Relaxed crystal structures

Ir2B (P42/mnm), relaxed in r2SCAN:
{"group": "P4_2/mnm", "cell": {"a": 5.148, "c": 2.827}, "sites": [["B", "2a", 0, 0, 0], ["Ir", "4f", 0.2837, 0.2837, 0]]}

Ir2B (Pnnm), relaxed in r2SCAN:
{"group": "Pnnm", "cell": {"a": 4.696, "b": 5.433, "c": 2.872}, "sites": [["B", "2a", 0, 0, 0], ["Ir", "4g", 0.3928, 0.2298, 0]]}

Ta2B (P42/mnm), relaxed in r2SCAN:
{"group": "P4_2/mnm", "cell": {"a": 5.241, "c": 3.265}, "sites": [["B", "2a", 0, 0, 0], ["Ta", "4f", 0.2956, 0.2956, 0]]}

W2B (P42/mnm), relaxed in r2SCAN:
{"group": "P4_2/mnm", "cell": {"a": 5.087, "c": 3.09}, "sites": [["B", "2a", 0, 0, 0], ["W", "4f", 0.2947, 0.2947, 0]]}

V2B (P42/mnm), relaxed in r2SCAN:
{"group": "P4_2/mnm", "cell": {"a": 4.848, "c": 3.051}, "sites": [["B", "2a", 0, 0, 0], ["V", "4f", 0.2965, 0.2965, 0]]}
